Relaxed structures from a DFT study of these cases:
- F in place of one Pt atom in the top plane of the Pt(111) surface
- F in place of one Pt atom 2.3 Å below the Pt(111) surface
- F in place of one Pt atom 4.6 Å below the Pt(111) surface

They can include metastable forms, forms that only their symmetry keeps from distorting, and reference structures, such as a clean host or a free molecule. Many lattices were held, and may come from another functional. Learned potentials proposed many of the starting structures, and made any amorphous part.

A slab (1 F and 41 Pt atoms), relaxed in rev-vdW-DF2 with the first 14 atoms held:
42
Lattice="7.3901 0 0 -3.695 6.4 0 0 0 24.9" pbc="T T F"
Pt 4.223 0.61 5.5
Pt -0.528 1.524 5.5
Pt 2.111 2.438 5.5
Pt 4.751 3.352 5.5
Pt 0 4.267 5.5
Pt 2.639 5.181 5.5
Pt -2.112 6.095 5.5
Pt 5.807 0.305 7.781
Pt 1.056 1.219 7.781
Pt 3.695 2.133 7.781
Pt -1.056 3.048 7.781
Pt 1.584 3.962 7.781
Pt 4.223 4.876 7.781
Pt -0.528 5.79 7.781
Pt 2.647 0.903 10.048
Pt 3.17 3.654 10.05
Pt 3.691 6.395 10.049
Pt 5.277 1.817 10.056
Pt 0.528 2.74 10.054
Pt -1.576 4.563 10.057
Pt 1.058 5.479 10.067
Pt -0.516 1.505 12.334
Pt 2.115 2.43 12.307
Pt 4.763 3.336 12.314
Pt 2.634 5.167 12.337
Pt -2.102 6.088 12.308
Pt 4.232 0.587 12.351
Pt -0.003 4.247 12.365
Pt 4.235 4.877 14.549
Pt 1.096 1.211 14.596
Pt 3.698 2.131 14.571
Pt -1.064 2.999 14.619
Pt 1.558 3.995 14.64
Pt 5.789 0.26 14.66
Pt -0.485 5.781 14.655
Pt 2.547 0.958 16.845
Pt 3.138 3.702 16.808
Pt -1.598 4.601 16.825
Pt 3.687 6.372 16.833
Pt 5.363 1.894 16.861
Pt 0.521 2.817 16.858
F 4.167 0.829 18.275

A slab (1 F and 41 Pt atoms), relaxed in rev-vdW-DF2 with the first 14 atoms held:
42
Lattice="7.3901 0 0 -3.695 6.4 0 0 0 24.9" pbc="T T F"
Pt 4.223 0.61 5.5
Pt -0.528 1.524 5.5
Pt 2.111 2.438 5.5
Pt 4.751 3.352 5.5
Pt 0 4.267 5.5
Pt 2.639 5.181 5.5
Pt -2.112 6.095 5.5
Pt 5.807 0.305 7.781
Pt 1.056 1.219 7.781
Pt 3.695 2.133 7.781
Pt -1.056 3.048 7.781
Pt 1.584 3.962 7.781
Pt 4.223 4.876 7.781
Pt -0.528 5.79 7.781
Pt 2.644 0.907 10.044
Pt 0.529 2.747 10.048
Pt 3.69 6.397 10.049
Pt 5.274 1.826 10.061
Pt 3.167 3.657 10.054
Pt -1.582 4.565 10.06
Pt 1.058 5.482 10.067
Pt 4.22 0.6 12.349
Pt -0.533 1.522 12.314
Pt 2.113 2.435 12.304
Pt 4.755 3.349 12.343
Pt -0.001 4.266 12.349
Pt 2.639 5.185 12.349
Pt -2.115 6.087 12.314
Pt 1.045 1.232 14.552
Pt 3.678 2.158 14.578
Pt -1.04 3.036 14.616
Pt 1.558 3.998 14.626
Pt 4.214 4.879 14.603
Pt -0.497 5.796 14.643
Pt 5.775 0.279 14.663
Pt 0.017 0.078 16.843
Pt 2.671 0.947 16.804
Pt 5.24 1.847 16.833
Pt 3.138 3.778 16.847
Pt 0.405 2.855 16.865
Pt -1.63 4.655 16.85
F 1.708 3.501 18.469

A slab (1 F and 41 Pt atoms), relaxed in rev-vdW-DF2 with the first 14 atoms held:
42
Lattice="7.3901 0 0 -3.695 6.4 0 0 0 24.9" pbc="T T F"
Pt 4.223 0.61 5.5
Pt -0.528 1.524 5.5
Pt 2.111 2.438 5.5
Pt 4.751 3.352 5.5
Pt 0 4.267 5.5
Pt 2.639 5.181 5.5
Pt -2.112 6.095 5.5
Pt 5.807 0.305 7.781
Pt 1.056 1.219 7.781
Pt 3.695 2.133 7.781
Pt -1.056 3.048 7.781
Pt 1.584 3.962 7.781
Pt 4.223 4.876 7.781
Pt -0.528 5.79 7.781
Pt 2.641 0.903 10.044
Pt 0.523 2.742 10.048
Pt 3.685 6.394 10.046
Pt 5.273 1.819 10.063
Pt 3.166 3.655 10.053
Pt -1.582 4.561 10.06
Pt 1.055 5.483 10.067
Pt -0.541 1.507 12.324
Pt 2.106 2.434 12.298
Pt 4.749 3.335 12.332
Pt 2.621 5.172 12.345
Pt -2.114 6.081 12.3
Pt 4.21 0.582 12.356
Pt -0.012 4.245 12.361
Pt 1.054 1.206 14.536
Pt 3.675 2.122 14.573
Pt -1.09 2.984 14.636
Pt 1.546 3.987 14.645
Pt 4.222 4.871 14.559
Pt 5.773 0.25 14.676
Pt -0.503 5.769 14.658
Pt 2.601 0.942 16.822
Pt 0.522 2.756 16.843
Pt 3.144 3.664 16.815
Pt -1.584 4.575 16.829
Pt -3.655 6.367 16.83
Pt 5.309 1.816 16.885
F 4.885 1.252 18.736

A slab (1 F and 41 Pt atoms), relaxed in rev-vdW-DF2 with the first 14 atoms held:
42
Lattice="7.3901 0 0 -3.695 6.4 0 0 0 24.9" pbc="T T F"
Pt 4.223 0.61 5.5
Pt -0.528 1.524 5.5
Pt 2.111 2.438 5.5
Pt 4.751 3.352 5.5
Pt 0 4.267 5.5
Pt 2.639 5.181 5.5
Pt -2.112 6.095 5.5
Pt 5.807 0.305 7.781
Pt 1.056 1.219 7.781
Pt 3.695 2.133 7.781
Pt -1.056 3.048 7.781
Pt 1.584 3.962 7.781
Pt 4.223 4.876 7.781
Pt -0.528 5.79 7.781
Pt 1.044 5.488 10.049
Pt 2.648 0.925 10.05
Pt 5.284 1.815 10.05
Pt 0.528 2.743 10.057
Pt 3.166 3.662 10.059
Pt -1.587 4.567 10.059
Pt -3.688 6.399 10.059
Pt 4.226 0.609 12.34
Pt -0.524 1.521 12.325
Pt 2.116 2.439 12.326
Pt 4.741 3.364 12.327
Pt 0 4.267 12.325
Pt 2.658 5.185 12.325
Pt -2.113 6.078 12.326
F 4.228 4.876 14.46
Pt 5.848 0.298 14.568
Pt 1.084 1.187 14.558
Pt 3.687 2.167 14.568
Pt -1.089 3.042 14.557
Pt 1.604 3.997 14.557
Pt -0.546 5.761 14.569
Pt 2.634 0.893 16.838
Pt 5.272 1.848 16.838
Pt 0.534 2.742 16.829
Pt 3.177 3.673 16.799
Pt -1.592 4.565 16.8
Pt 1.086 5.486 16.838
Pt -3.676 6.389 16.801

A slab (1 F and 41 Pt atoms), relaxed in rev-vdW-DF2 with the first 14 atoms held:
42
Lattice="7.3901 0 0 -3.695 6.4 0 0 0 24.9" pbc="T T F"
Pt 4.223 0.61 5.5
Pt -0.528 1.524 5.5
Pt 2.111 2.438 5.5
Pt 4.751 3.352 5.5
Pt 0 4.267 5.5
Pt 2.639 5.181 5.5
Pt -2.112 6.095 5.5
Pt 5.807 0.305 7.781
Pt 1.056 1.219 7.781
Pt 3.695 2.133 7.781
Pt -1.056 3.048 7.781
Pt 1.584 3.962 7.781
Pt 4.223 4.876 7.781
Pt -0.528 5.79 7.781
Pt 2.646 0.924 10.057
Pt 5.274 1.836 10.054
Pt 0.516 2.743 10.057
Pt 3.178 3.657 10.054
Pt -1.587 4.562 10.054
Pt 1.057 5.485 10.063
Pt -3.689 6.389 10.057
F 4.752 3.351 12.192
Pt 4.218 0.642 12.299
Pt -0.56 1.524 12.293
Pt 2.131 2.466 12.294
Pt -0.024 4.243 12.3
Pt 2.673 5.17 12.3
Pt -2.094 6.065 12.294
Pt 5.811 0.306 14.535
Pt 1.058 1.218 14.537
Pt 3.709 2.154 14.508
Pt -1.078 3.045 14.508
Pt 1.587 3.958 14.536
Pt 4.239 4.853 14.507
Pt -0.53 5.791 14.536
Pt -0.006 0.02 16.843
Pt 2.628 0.897 16.843
Pt 5.279 1.836 16.82
Pt 0.552 2.74 16.843
Pt 3.178 3.655 16.82
Pt -1.587 4.566 16.82
Pt 1.058 5.485 16.827
